Relaxed structures from a DFT study of the etch step (*O)3Si(OH) + HF(g) → (*O)2SiF(OH) + *OH (HF breaking the Si-O back bond, with a neighbouring group of the surface as the proton's relay) on amorphous SiO2 with 1.4 free OH per nm²

They can include metastable forms, forms that only their symmetry keeps from distorting, and reference structures, such as a clean host or a free molecule. Many lattices were held, and may come from another functional. Learned potentials proposed many of the starting structures, and made any amorphous part.

A slab (1 F, 9 H, 58 O and 29 Si atoms), relaxed in r2SCAN+rVV10 with the first 34 atoms held:
97
Lattice="12.0481 0 0 -0.1842 12.0409 0 0 0 25" pbc="T T F"
H 6.495 8.504 6
H 1.397 2.37 6.221
H 5.891 4.253 6.189
H 11.44 11.547 6.235
O 0.269 11.591 6.618
O 0.771 2.226 6.933
O 8.161 3.645 7.092
H 10.633 4.226 7.212
Si 6.606 3.958 7.436
Si 6.571 8.685 7.449
Si 0.771 0.764 7.654
O 7.192 10.182 7.744
H 2.94 4.14 7.884
Si 9.444 3.98 8.027
O 5.941 2.668 8.148
O 7.549 7.546 8.092
O 5.076 8.57 8.086
O 2.237 0.405 8.21
O 6.488 5.182 8.481
O 9.145 0.083 8.704
O 11.695 0.874 8.784
O 9.067 5.368 8.81
O 3.884 10.753 8.875
O 9.703 2.679 8.951
Si 7.654 6.183 8.968
Si 7.948 10.878 9.001
Si 3.326 0.06 9.347
Si 10.2 1.178 9.301
Si 4.285 9.267 9.312
O 8.806 9.659 9.647
O 2.968 8.441 9.835
O 6.863 11.426 10.101
O 5.329 9.28 10.562
O 2.308 11.819 10.685
Si 3.045 4.292 9.369
O 3.124 5.887 9.528
O 4.474 1.136 9.637
Si 5.368 2.462 9.627
O 4.413 3.693 10.029
O 1.815 3.669 10.235
O 7.319 6.403 10.537
O 6.691 2.374 10.552
Si 2.852 7.036 10.605
O 10.388 1.073 10.881
O 1.393 6.789 11.264
Si 9.128 9.451 11.262
O 9.114 3.198 11.608
O 4.098 7.103 11.674
O 10.573 10.04 11.656
Si 7.069 11.536 11.699
Si 7.701 2.449 11.782
O 11.776 3.21 11.752
Si 1.342 3.364 11.77
O 8.971 7.915 11.756
Si 10.467 2.306 11.942
Si 5.004 8.447 11.945
Si 7.652 6.999 12.004
O 7.987 10.281 12.074
Si 1.992 0.307 12.151
O 8.137 0.857 12.151
O 2.024 1.952 12.236
O 0.282 11.881 12.432
O 6.409 7.921 12.529
O 5.753 11.78 12.602
O 1.681 4.672 12.717
Si 1.165 6.242 12.792
O 4.188 9.397 12.937
O 6.91 3.005 13.039
Si 11.292 10.734 12.953
O 7.771 5.832 13.138
O 2.802 11.687 13.257
O 10.334 1.627 13.369
H 4.894 5.985 13.374
O 11.724 6.31 13.429
O 1.98 7.396 13.63
O 0.204 9.584 13.592
O 10.088 11.325 13.914
Si 9.17 0.557 13.975
Si 3.569 10.455 13.994
O 5.262 5.525 14.137
Si 6.017 11.978 14.252
Si 6.837 5.476 14.45
Si 1.264 8.657 14.422
O 7.612 11.623 14.38
Si 7.15 2.591 14.609
O 5.989 1.454 14.838
O 9.859 7.704 14.76
O 8.554 1.843 14.892
Si 11.224 6.857 14.909
O 2.486 9.628 14.899
O 4.828 11.046 14.863
H 9.028 7.343 15.088
O 7.104 4.075 15.26
F 7.273 6.585 15.511
O 0.327 7.884 15.502
O 11.086 5.53 15.827
H 10.948 5.627 16.771
